Relaxed structures from a DFT study of an O vacancy near the interface of amorphous HfO2 on amorphous In3GaZn2O8

They can include metastable forms and reference structures, such as a clean host or a free molecule. Learned potentials proposed many of the starting structures, and made any amorphous part.

A reaction's end (Ga10H2Hf40In30O159Zn20), relaxed in r2SCAN:
261
Lattice="11 0 0 0 11 0 0 0 26.6804" pbc="T T T"
O 5.22 3.314 0.046
In 1.719 9.274 0.258
O 4.352 5.804 0.362
O 5.093 10.997 0.52
H 8.348 3.251 0.663
Ga 0.792 4.053 0.733
O 3.496 8.303 0.707
In 9.766 1.589 0.76
O 10.462 5.359 0.886
O 0.493 7.719 1.043
Zn 4.895 1.792 1.162
H 8.094 2.995 1.331
O 7.14 5.344 1.434
Zn 6.954 7.387 1.461
O 7.434 9.681 1.453
O 8.908 7.367 1.574
O 0.458 2.503 1.76
In 9.558 9.402 1.842
Zn 5.693 4.185 1.936
O 0.618 10.188 1.879
O 1.874 5.004 2.027
In 4.841 9.506 1.979
In 1.785 0.945 2.101
In 3.62 6.538 2.126
Zn 7.185 0.472 2.152
O 6.461 2.337 2.439
Ga 0.714 6.465 2.401
O 9.166 0.535 2.477
O 3.485 2.132 2.508
In 8.964 5.128 2.513
O 5.386 7.61 2.747
O 3.054 10.366 2.951
O 4.601 4.98 3.349
O 2.104 7.364 3.278
Zn 2.985 3.816 3.375
O 5.752 10.772 3.524
O 10.497 6.21 3.732
In 1.425 9.232 3.738
Zn 4.126 0.771 3.889
O 10.171 9.238 3.944
In 10.853 3.537 4
O 0.673 1.323 4.206
Zn 7 2.246 4.198
O 7.887 5.638 4.321
In 9.858 0.295 4.524
In 5.754 6.502 4.631
In 9.165 7.487 4.721
O 1.789 3.885 4.88
O 7.188 8.109 4.855
O 7.886 0.695 5.043
In 6.564 9.946 5.345
O 3.469 1.404 5.514
O 3.806 6.876 5.659
O 9.756 3.698 5.767
O 1.783 9.219 5.77
O 6.991 3.085 5.862
Ga 8.057 4.649 5.926
In 1.489 1.374 6.197
In 2.561 5.265 6.264
O 4.645 9.734 6.286
O 6.255 5.503 6.393
O 10.648 0.154 6.506
Ga 3.309 8.434 6.513
O 9.803 8.027 6.614
Ga 4.167 0.414 6.927
Zn 5.426 3.588 6.979
Zn 0.255 9.252 6.962
In 7.574 1.377 7.136
O 7.371 10.305 7.248
O 5.489 1.542 7.464
O 8.734 5.35 7.542
O 0.966 5.601 7.493
O 3.746 4.23 7.574
In 10.539 4.048 7.735
O 2.633 0.346 7.896
O 0.832 2.341 7.958
Ga 9.1 7.093 7.987
O 9.054 2.346 8.156
Zn 6.334 6.072 8.196
O 2.85 8.103 8.277
In 10.349 0.634 8.574
O 7.489 7.565 8.809
O 6.286 4.087 8.857
O 0.459 9.786 8.857
Zn 1.448 6.769 8.99
In 6.98 9.665 9.148
O 10.385 7.048 9.317
Zn 2.124 1.956 9.363
Zn 5.357 1.286 9.469
In 2.596 9.817 9.507
In 4.276 4.478 9.622
O 4.894 10.358 9.633
O 7.238 1.178 9.684
O 9.024 10.04 9.749
In 7.989 3.395 9.785
O 10.032 4.268 9.845
O 3.961 2.452 9.917
O 5.244 6.44 9.852
O 2.612 5.678 10.263
Ga 10.484 8.825 10.264
O 10.423 1.214 10.539
O 2.295 0.462 10.746
O 1.33 8.062 10.698
Ga 9.786 5.936 10.814
In 6.988 7.07 11.032
In 3.737 7.233 11.104
In 8.511 0.571 11.238
O 1.638 2.975 11.216
O 7.989 5.269 11.195
O 6.595 9.097 11.206
O 9.139 7.679 11.361
In 10.588 3.045 11.611
Ga 5.1 10.132 11.604
O 3.494 9.165 11.694
O 8.467 2.69 11.774
Zn 0.754 0.397 11.861
In 3.538 1.932 11.951
O 4.045 4.094 12.09
In 2.013 4.808 12.127
O 10.798 9.706 12.089
O 5.414 0.901 12.237
O 10.857 5.261 12.207
O 5.369 6.779 12.557
In 1.357 8.38 12.791
Zn 8.052 4.22 12.919
O 8.06 10.712 13.038
In 9.133 8.816 13.125
O 10.812 1.523 13.165
O 2.558 6.602 13.219
Ga 4.979 5.114 13.266
O 2.598 0.995 13.579
O 5.213 9.868 13.697
O 6.39 4.101 13.795
O 10.72 7.535 13.895
O 1.226 3.943 13.979
Zn 5.873 8.058 13.989
O 7.722 7.699 14.069
Hf 6.369 0.434 14.217
Zn 3.383 10.373 14.339
O 9.203 4.612 14.419
Hf 10.986 5.619 14.396
Zn 9.785 0.721 14.681
Hf 1.182 2.046 14.697
O 2.241 8.779 14.702
O 4.315 5.295 15.005
O 5.201 1.938 15.09
Hf 3.147 6.992 15.35
O 8.089 0.431 15.397
O 0.49 10.949 15.38
Zn 8.296 6.704 15.556
O 10.431 2.424 15.668
O 4.906 7.979 15.675
Hf 5.819 3.899 15.769
O 1.5 5.923 15.851
O 2.475 2.377 16.225
O 5.87 10.772 16.181
O 10.01 5.961 16.27
O 3.13 10.724 16.293
O 7.487 2.805 16.366
Hf 9.261 3.866 16.426
O 6.956 5.451 16.376
Hf 1.376 9.735 16.65
Hf 4.353 1.207 16.845
O 7.656 7.945 17.033
Hf 5.832 8.941 17.194
Hf 7.805 0.92 17.316
O 4.658 3.417 17.348
O 2.542 7.826 17.303
O 10.829 8.293 17.363
O 0.165 4.112 17.584
O 9.503 10.681 17.641
Hf 0.672 6.424 17.674
Hf 2.049 3.319 17.909
O 9.263 2.078 18.223
O 8.636 4.641 18.212
O 5.96 1.281 18.311
Hf 7.091 6.021 18.34
Hf 9.063 8.805 18.311
O 5.33 7.387 18.422
O 4.512 9.898 18.526
O 7.249 10.03 18.509
O 1.32 10.657 18.465
O 3.384 1.876 18.675
O 2.219 5.182 18.722
O 0.92 2.126 19.105
Hf 10.515 0.552 19.204
O 5.989 4.825 19.345
Hf 3.611 8.131 19.331
Hf 5.253 3.003 19.435
Hf 10.075 3.664 19.411
O 10.701 5.856 19.499
O 8.378 7.182 19.465
O 1.492 7.693 19.711
O 10.032 9.473 19.978
Hf 5.93 10.704 20.025
Hf 2.534 0.653 20.077
O 6.856 2.455 20.48
Hf 1.549 5.757 20.643
O 4.551 1.038 20.724
O 9.85 1.919 20.668
O 8.749 4.49 20.718
O 3.636 6.595 20.669
O 2.756 9.679 20.707
O 5.145 9.052 20.92
O 0.669 0.161 20.982
O 0.515 3.971 21.015
O 4.295 3.684 21.138
Hf 9.325 6.335 21.12
Hf 0.739 9.048 21.155
O 7.388 10.693 21.351
O 2.33 1.904 21.704
O 0.134 6.949 21.874
Hf 0.335 2.114 22.049
Hf 7.52 3.483 21.972
O 8.031 7.596 22.042
Hf 4.405 5.477 22.217
O 6.42 5.182 22.367
O 2.282 5.597 22.542
Hf 4.176 2.138 22.642
Hf 3.944 9.109 22.569
Hf 8.241 9.511 22.593
O 10.26 9.352 22.733
O 1.998 8.525 22.79
O 4.186 0.018 23.105
O 8.863 5.367 23.057
O 6.229 2.314 23.211
O 8.983 2.576 23.194
O 4.867 7.345 23.257
O 0.66 0.654 23.682
O 4.098 4.033 23.654
Hf 7.24 6.595 23.745
O 0.513 3.24 23.758
Hf 1.376 6.844 23.828
O 7.285 8.658 24.2
O 8.678 10.888 24.162
Hf 9.788 4.168 24.463
Hf 7.594 1.651 24.585
O 3.29 1.84 24.587
Hf 10.569 10.186 24.602
O 3.781 9.172 24.825
O 6.162 0.177 24.901
O 10.933 5.889 24.882
O 5.762 5.779 25.011
O 2.848 6.278 25.047
Hf 1.246 1.884 25.226
O 0.63 8.48 25.196
Hf 4.154 0.085 25.253
O 8.007 3.516 25.329
O 8.383 6.304 25.46
Hf 3.882 4.355 25.625
Hf 4.518 7.395 25.613
Hf 7.329 9.85 26.02
O 10.954 0.471 26.116
O 10.593 3.062 26.082
Zn 7.012 4.902 26.245
O 9.325 9.146 26.169
O 2.155 3.556 26.251
Hf 10.035 7.1 26.369
O 2.438 0.298 26.506
O 7.994 0.886 26.527
O 6.103 8.264 26.54

A reaction's end (Ga10H2Hf40In30O159Zn20), relaxed in r2SCAN:
261
Lattice="11 0 0 0 11 0 0 0 26.6804" pbc="T T T"
O 5.22 3.345 0.031
O 4.307 5.857 0.332
In 1.661 9.415 0.308
O 5.058 0.037 0.516
Ga 0.838 4.131 0.743
O 3.41 8.361 0.696
O 10.579 5.556 0.808
In 9.233 2.353 1.013
Zn 4.802 1.831 1.148
O 0.281 7.954 1.135
O 6.992 5.558 1.341
O 7.46 9.701 1.455
Zn 6.939 7.567 1.605
In 9.593 9.504 1.811
Zn 5.749 4.207 1.889
O 0.621 10.346 1.934
O 1.948 5.131 1.953
In 4.724 9.594 1.986
Zn 7.169 0.515 2.079
O 0.391 2.886 2.115
In 3.593 6.622 2.109
In 8.818 5.023 2.245
O 8.824 7.424 2.181
In 1.567 1.13 2.328
Ga 0.639 6.499 2.312
O 9.155 0.625 2.468
O 3.394 2.159 2.501
O 6.341 2.35 2.451
O 5.285 7.736 2.796
O 2.994 10.446 2.987
Zn 3.097 3.916 3.271
O 4.666 5.065 3.286
O 1.984 7.401 3.251
O 5.725 10.814 3.527
H 8.75 2.598 3.583
O 10.528 5.753 3.599
In 1.401 9.277 3.745
Zn 4.092 0.819 3.897
O 10.203 9.244 3.945
In 0.168 3.712 4.14
Zn 6.793 2.102 4.237
O 7.883 5.476 4.217
O 0.619 1.374 4.322
H 8.873 2.76 4.315
In 9.118 7.366 4.399
In 9.782 0.289 4.499
In 5.732 6.481 4.609
O 2.053 4.026 4.853
O 7.174 8.01 4.879
O 7.808 0.604 5.07
In 6.547 9.858 5.315
O 3.415 1.339 5.557
O 3.791 6.921 5.638
O 9.828 3.675 5.679
O 1.76 9.35 5.8
O 7 3.021 5.875
Ga 8.039 4.604 5.87
In 1.463 1.027 6.271
O 4.648 9.706 6.286
In 2.656 5.303 6.353
O 6.256 5.465 6.358
O 9.809 7.788 6.397
O 10.523 0.038 6.497
Ga 3.274 8.464 6.506
Ga 4.194 0.378 6.943
Zn 0.109 9.122 6.879
Zn 5.461 3.547 7.013
In 7.561 1.292 7.151
O 7.337 10.223 7.251
O 5.489 1.514 7.486
O 8.737 5.209 7.507
O 0.982 5.497 7.506
O 3.809 4.233 7.631
In 10.56 3.94 7.711
O 2.675 0.24 7.94
O 0.825 2.201 7.94
Ga 9.104 6.976 7.857
O 9.067 2.293 8.105
Zn 6.314 6.024 8.172
O 2.821 8.041 8.249
In 10.304 0.554 8.579
O 7.523 7.479 8.75
O 0.407 9.7 8.781
O 6.299 4.064 8.876
Zn 1.431 6.707 8.99
In 6.966 9.552 9.131
O 10.356 6.993 9.24
Zn 2.115 1.893 9.362
Zn 5.368 1.225 9.495
In 2.549 9.726 9.521
O 4.919 10.299 9.637
O 7.255 1.195 9.67
In 4.304 4.425 9.675
O 8.993 10.001 9.745
In 8.011 3.352 9.762
O 10.051 4.206 9.821
O 5.257 6.413 9.85
O 3.956 2.39 9.914
Ga 10.449 8.763 10.221
O 2.621 5.646 10.267
O 10.403 1.167 10.535
O 2.271 0.395 10.742
O 1.291 8.029 10.664
Ga 9.798 5.885 10.767
In 7.004 7.004 11.019
In 3.761 7.173 11.133
In 8.485 0.538 11.236
O 1.641 2.929 11.206
O 8.013 5.217 11.182
O 6.603 9.026 11.204
O 9.155 7.63 11.327
In 10.59 3.002 11.607
Ga 5.106 10.075 11.599
O 3.485 9.113 11.669
O 8.473 2.655 11.775
Zn 0.731 0.355 11.858
In 3.53 1.877 11.941
O 4.059 4.057 12.075
In 2.014 4.766 12.119
O 10.786 9.665 12.069
O 5.417 0.857 12.216
O 10.861 5.223 12.18
O 5.391 6.732 12.559
In 1.353 8.347 12.766
Zn 8.064 4.182 12.919
O 8.047 10.671 13.034
In 9.131 8.776 13.095
O 10.819 1.493 13.168
O 2.572 6.575 13.189
Ga 4.983 5.071 13.269
O 2.611 0.97 13.584
O 5.213 9.833 13.68
O 6.403 4.075 13.8
O 10.722 7.498 13.868
O 1.233 3.914 13.968
Zn 5.884 8.025 13.987
O 7.732 7.666 14.058
Hf 6.368 0.41 14.212
Zn 3.388 10.342 14.338
O 9.214 4.581 14.418
Hf 10.989 5.589 14.379
Zn 9.791 0.704 14.687
Hf 1.192 2.016 14.702
O 2.241 8.756 14.677
O 4.318 5.277 15.001
O 5.216 1.925 15.094
Hf 3.151 6.983 15.341
O 8.088 0.439 15.389
O 0.498 10.935 15.378
Zn 8.307 6.698 15.562
O 10.445 2.409 15.679
O 4.914 7.962 15.673
Hf 5.833 3.891 15.777
O 1.505 5.909 15.832
O 2.486 2.367 16.223
O 5.869 10.754 16.166
O 10.02 5.951 16.257
O 3.134 10.711 16.284
O 7.503 2.808 16.38
Hf 9.28 3.859 16.436
O 6.959 5.453 16.382
Hf 1.383 9.73 16.662
Hf 4.361 1.192 16.845
O 7.674 7.945 17.033
Hf 5.845 8.933 17.189
Hf 7.823 0.925 17.317
O 4.665 3.414 17.348
O 2.538 7.825 17.283
O 10.83 8.291 17.36
O 0.175 4.115 17.587
O 9.52 10.693 17.643
Hf 0.676 6.421 17.655
Hf 2.065 3.321 17.902
O 9.273 2.086 18.242
O 8.653 4.65 18.219
O 5.979 1.283 18.307
Hf 7.106 6.025 18.345
Hf 9.073 8.816 18.317
O 5.341 7.394 18.423
O 4.527 9.912 18.508
O 7.262 10.034 18.501
O 1.327 10.668 18.464
O 3.396 1.876 18.668
O 2.227 5.192 18.706
O 0.935 2.14 19.109
Hf 10.527 0.569 19.215
O 6.003 4.825 19.34
Hf 3.624 8.153 19.335
Hf 5.269 3.002 19.44
Hf 10.093 3.679 19.428
O 10.713 5.874 19.494
O 8.387 7.195 19.477
O 1.511 7.721 19.712
O 10.046 9.494 19.979
Hf 5.947 10.715 20.021
Hf 2.55 0.672 20.083
O 6.869 2.466 20.497
Hf 1.567 5.78 20.621
O 3.654 6.605 20.648
O 4.57 1.057 20.714
O 9.874 1.941 20.694
O 8.77 4.509 20.739
O 2.771 9.702 20.703
O 5.155 9.062 20.9
O 0.687 0.184 20.99
O 0.534 3.997 21.022
O 4.315 3.701 21.138
Hf 9.339 6.358 21.129
Hf 0.742 9.081 21.164
O 7.403 10.7 21.349
O 2.349 1.93 21.705
O 0.148 6.986 21.863
Hf 7.528 3.503 21.989
Hf 0.368 2.136 22.072
O 8.066 7.632 22.062
Hf 4.431 5.504 22.206
O 6.445 5.218 22.358
O 2.301 5.621 22.514
Hf 3.967 9.139 22.563
Hf 8.258 9.549 22.622
Hf 4.19 2.175 22.655
O 2.016 8.574 22.787
O 10.267 9.409 22.754
O 4.214 0.05 23.084
O 8.87 5.382 23.096
O 8.964 2.615 23.246
O 4.878 7.365 23.233
O 6.239 2.373 23.255
O 0.649 0.69 23.695
O 4.109 4.08 23.653
O 0.506 3.253 23.795
Hf 7.26 6.635 23.752
Hf 1.423 6.887 23.778
O 7.281 8.689 24.215
O 8.656 10.93 24.219
Hf 9.817 4.174 24.48
Hf 7.585 1.693 24.649
O 3.3 1.877 24.568
Hf 10.549 10.272 24.669
O 10.96 5.936 24.796
O 3.81 9.192 24.789
O 6.165 0.212 24.913
O 5.792 5.833 25.003
O 2.853 6.301 25.017
Hf 4.148 0.113 25.223
O 0.617 8.5 25.212
Hf 1.224 1.856 25.305
O 8.085 3.534 25.454
O 8.431 6.395 25.491
Hf 3.869 4.38 25.629
Hf 4.523 7.427 25.613
Hf 7.31 9.885 26.042
O 10.915 0.521 26.156
O 10.663 3.138 26.19
Zn 7.03 4.947 26.223
Hf 10.147 7.166 26.218
O 9.291 9.14 26.203
O 2.2 3.509 26.326
O 2.422 0.315 26.399
O 7.926 0.996 26.61
O 6.069 8.331 26.569

A reaction's end (Ga10H2Hf40In30O159Zn20), relaxed in r2SCAN:
261
Lattice="11 0 0 0 11 0 0 0 26.6804" pbc="T T T"
O 4.311 5.766 0.319
In 1.7 9.316 0.283
O 5.027 0.042 0.519
Ga 0.853 4.074 0.747
O 3.438 8.284 0.719
In 9.558 1.861 0.813
O 10.59 5.456 0.868
Zn 4.983 1.887 1.116
O 0.364 7.865 1.143
O 6.938 5.386 1.401
H 8.777 3.464 1.461
Zn 6.898 7.449 1.452
O 7.442 9.658 1.459
O 8.854 7.323 1.604
In 9.599 9.411 1.779
In 4.795 9.529 1.949
O 0.656 10.278 1.923
O 0.404 2.722 2.01
O 1.962 5.045 1.98
In 3.642 6.526 2.105
Zn 7.19 0.431 2.224
In 1.725 1.042 2.215
In 8.861 5.2 2.222
Ga 0.708 6.441 2.338
O 9.203 0.494 2.447
Zn 5.923 4.136 2.395
O 3.499 2.162 2.452
O 6.418 2.296 2.559
O 5.345 7.644 2.767
O 3.07 10.422 2.957
Zn 3.034 3.84 3.316
O 2.06 7.322 3.281
O 4.611 5.031 3.447
O 5.77 10.71 3.512
H 9.138 2.935 3.629
O 10.491 5.796 3.586
In 1.492 9.225 3.706
Zn 4.226 0.836 3.844
O 10.22 9.092 3.879
Zn 7.637 2.353 4.079
In 10.993 3.499 4.111
O 7.916 5.527 4.205
O 0.694 1.294 4.265
In 9.908 0.166 4.48
In 5.754 6.55 4.649
In 9.218 7.317 4.599
O 1.893 3.953 4.834
O 7.273 8.052 4.824
O 7.961 0.614 5.002
In 6.622 9.897 5.305
O 3.482 1.34 5.492
O 3.824 6.907 5.663
O 7.099 3.065 5.807
O 9.89 3.845 5.795
O 1.814 9.281 5.761
Ga 8.107 4.646 5.91
In 1.532 1.131 6.246
In 2.63 5.268 6.27
O 4.716 9.701 6.285
O 6.323 5.504 6.353
O 10.634 0.046 6.49
O 9.882 7.855 6.506
Ga 3.333 8.461 6.517
Ga 4.247 0.393 6.895
Zn 5.511 3.565 6.915
Zn 0.251 9.153 6.941
In 7.616 1.352 7.06
O 7.413 10.28 7.22
O 5.545 1.539 7.436
O 3.841 4.223 7.533
O 1.041 5.549 7.523
O 8.721 5.291 7.583
In 10.609 4.007 7.766
O 2.723 0.274 7.893
O 0.862 2.245 7.937
Ga 9.129 7.043 7.942
O 9.095 2.306 8.107
Zn 6.405 6.021 8.186
O 2.867 8.086 8.265
In 10.339 0.577 8.57
O 6.322 4.051 8.832
O 7.53 7.556 8.769
O 0.478 9.741 8.822
Zn 1.482 6.749 8.999
In 7.006 9.649 9.123
O 10.402 7.02 9.287
Zn 5.398 1.284 9.446
Zn 2.137 1.924 9.366
In 2.626 9.78 9.516
In 4.315 4.452 9.589
O 4.946 10.354 9.619
O 7.277 1.169 9.678
O 9.049 10.019 9.737
In 8.028 3.357 9.752
O 10.07 4.23 9.84
O 5.289 6.411 9.835
O 3.98 2.429 9.899
Ga 10.502 8.794 10.249
O 2.656 5.653 10.256
O 10.44 1.191 10.53
O 2.311 0.435 10.738
O 1.333 8.034 10.686
Ga 9.812 5.91 10.794
In 7.023 7.051 11.012
In 3.789 7.191 11.113
In 8.528 0.552 11.242
O 1.659 2.952 11.205
O 8.021 5.247 11.17
O 6.632 9.076 11.191
O 9.169 7.657 11.345
In 10.61 3.019 11.618
O 3.529 9.138 11.638
Ga 5.136 10.115 11.587
O 8.489 2.676 11.761
Zn 0.77 0.375 11.858
In 3.561 1.912 11.941
O 4.068 4.069 12.089
In 2.038 4.784 12.119
O 10.816 9.684 12.078
O 5.436 0.884 12.229
O 10.881 5.242 12.19
O 5.41 6.755 12.552
In 1.369 8.349 12.777
Zn 8.063 4.202 12.903
O 8.077 10.695 13.042
In 9.149 8.797 13.113
O 10.821 1.499 13.163
O 2.594 6.588 13.195
Ga 4.997 5.094 13.264
O 2.61 0.98 13.57
O 5.219 9.851 13.682
O 6.41 4.086 13.797
O 10.733 7.508 13.877
O 1.236 3.921 13.966
Zn 5.888 8.043 13.99
O 7.739 7.692 14.069
Hf 6.372 0.422 14.218
Zn 3.392 10.358 14.339
O 9.215 4.586 14.408
Hf 10.991 5.594 14.384
Zn 9.788 0.707 14.685
Hf 1.191 2.024 14.696
O 2.251 8.765 14.681
O 4.324 5.288 14.998
O 5.206 1.929 15.089
Hf 3.152 6.985 15.346
O 8.087 0.436 15.398
O 0.492 10.934 15.378
Zn 8.299 6.706 15.567
O 10.441 2.414 15.669
O 4.911 7.972 15.673
Hf 5.825 3.894 15.771
O 1.503 5.912 15.838
O 2.476 2.374 16.224
O 5.866 10.762 16.177
O 10.012 5.953 16.256
O 3.126 10.717 16.288
O 7.491 2.805 16.373
Hf 9.267 3.858 16.425
O 6.951 5.455 16.377
Hf 1.377 9.73 16.662
Hf 4.351 1.202 16.846
O 7.656 7.946 17.04
Hf 5.828 8.937 17.2
Hf 7.801 0.92 17.321
O 4.661 3.412 17.346
O 2.527 7.827 17.29
O 10.818 8.291 17.367
O 0.157 4.112 17.584
Hf 0.663 6.42 17.66
O 9.496 10.685 17.65
Hf 2.041 3.318 17.908
O 9.256 2.083 18.233
O 8.637 4.649 18.207
O 5.955 1.278 18.31
Hf 7.087 6.021 18.344
Hf 9.056 8.809 18.324
O 5.322 7.389 18.425
O 4.507 9.905 18.522
O 7.242 10.03 18.519
O 1.306 10.664 18.466
O 3.376 1.876 18.671
O 2.206 5.185 18.714
O 0.91 2.133 19.111
Hf 10.502 0.563 19.216
O 5.992 4.819 19.348
Hf 3.607 8.146 19.347
Hf 5.248 3 19.437
Hf 10.066 3.677 19.42
O 10.692 5.869 19.494
O 8.36 7.19 19.481
O 1.491 7.713 19.722
O 10.02 9.484 19.991
Hf 5.921 10.706 20.035
Hf 2.519 0.664 20.081
O 6.844 2.439 20.49
Hf 1.54 5.774 20.634
O 4.536 1.042 20.721
O 9.839 1.937 20.685
O 8.732 4.501 20.721
O 3.633 6.591 20.653
O 2.736 9.695 20.716
O 5.115 9.049 20.915
O 0.652 0.176 20.995
O 0.501 3.987 21.022
O 4.287 3.692 21.128
Hf 9.309 6.346 21.129
Hf 0.717 9.068 21.174
O 7.36 10.672 21.38
O 2.31 1.921 21.702
O 0.115 6.978 21.869
Hf 7.509 3.48 21.977
Hf 0.326 2.133 22.066
O 8.034 7.6 22.079
Hf 4.408 5.493 22.207
O 6.422 5.19 22.381
O 2.271 5.63 22.527
Hf 4.155 2.154 22.639
Hf 3.921 9.127 22.579
Hf 8.22 9.512 22.642
O 1.973 8.563 22.806
O 10.235 9.389 22.782
O 4.171 0.033 23.097
O 8.868 5.361 23.074
O 6.201 2.346 23.228
O 8.935 2.59 23.233
O 4.817 7.351 23.266
O 4.06 4.059 23.626
O 0.625 0.665 23.712
O 0.477 3.247 23.781
Hf 7.266 6.575 23.797
Hf 1.365 6.87 23.811
O 7.281 8.636 24.249
O 8.627 10.905 24.22
Hf 9.766 4.185 24.499
Hf 7.533 1.674 24.627
O 3.251 1.857 24.556
Hf 10.525 10.246 24.665
O 3.765 9.184 24.828
O 6.127 0.165 24.893
O 10.925 5.923 24.862
O 5.772 5.79 25.01
O 2.806 6.29 25.038
Hf 4.116 0.108 25.242
O 0.59 8.504 25.236
Hf 1.21 1.881 25.264
O 8.062 3.489 25.426
O 8.409 6.277 25.5
Hf 3.874 4.312 25.605
Hf 4.487 7.376 25.585
Hf 7.284 9.874 26.044
O 10.805 0.593 26.176
O 10.678 3.151 26.151
O 9.291 9.154 26.197
O 2.215 3.463 26.335
Zn 6.818 4.681 26.292
Hf 10.046 7.132 26.321
O 2.347 0.293 26.419
O 5.305 3.191 26.435
O 7.881 0.927 26.588
O 6.018 8.316 26.563
